Computed properties of KBaTi2O6 (Fm-3m)

This crystal was modelled from KBaTa2O6 (Fm-3m; itself a constructed crystal) by replacing Ta by Ti.

How was it computed?
r2SCAN: meta-GGA DFT (our DFT code), gave the structure
HSE06: hybrid DFT (our DFT code), relaxed for itself
PBEsol: plane-wave DFT (our DFT code), relaxed for itself

Computing times, on virtual CPUs of a shared AMD EPYC server
Method | k-points | One run
r2SCAN (our DFT code) | 7×7×7 | 50 s on 1 CPU
r2SCAN (VASP) | 7×7×7 | not given
PBEsol (our DFT code) | 7×7×7 | 36 s on 1 CPU
r2SCAN (our DFT code, second run) | 7×7×7 | 33 s on 1 CPU
HSE06 (our DFT code) | 7×7×7 | 46 s on 8 CPUs
One run is the wall time to compute the 10-atom cell from scratch, at fixed geometry with those k-points, plus any analysis of its bands, orbitals and charges, which differs between methods.

A machine-learned potential finds that this structure, once disturbed, distorts and gains at least 35 meV per atom. HSE06 tends to make a metal's bands too wide and its moments too large, so a GGA is often nearer to measurement. The density of states is a broadened average over interpolated bands, and can be 20% or more from the value at the Fermi level itself. The spins were started parallel, and another order may lie lower.

What does the calculation predict?
Formation energy (eV/atom): r2SCAN gives −2.935, HSE06 gives −2.707, PBEsol gives −2.775
Spin moment per atom (μB): r2SCAN gives 0.10, HSE06 gives 0.10, PBEsol gives 0.08
Volume per atom (Å³): r2SCAN gives 12.45, HSE06 gives 12.33, PBEsol gives 12.27
Bulk modulus (GPa): PBEsol gives 168
Density of states at E_F (states/eV per atom): r2SCAN gives 0.30, HSE06 gives 0.23, PBEsol gives 0.46
Shear modulus (GPa): PBEsol gives 99

It has no band gap in r2SCAN, and the states at the Fermi level are mainly O p. It has none in HSE06 either. In VASP, r2SCAN converged to another spin state.

What is known of its stability?
At 0 K, PBEsol finds it unstable, with imaginary vibration at the zone centre (down to 112i cm⁻¹).

Where are the atoms?
The crystal is cubic (Fm-3m). Its primitive cell in fractional coordinates:
a, b, c = 5.606, 5.606, 5.606 Å; α, β, γ = 60°, 60°, 60°
O 0.5 0 0
O 0.5 0 0.5
O 0 0.5 0.5
O 0 0.5 0
O 0.5 0.5 0
O 0 0 0.5
K 0 0 0
Ba 0.5 0.5 0.5
Ti 0.25 0.25 0.25
Ti 0.75 0.75 0.75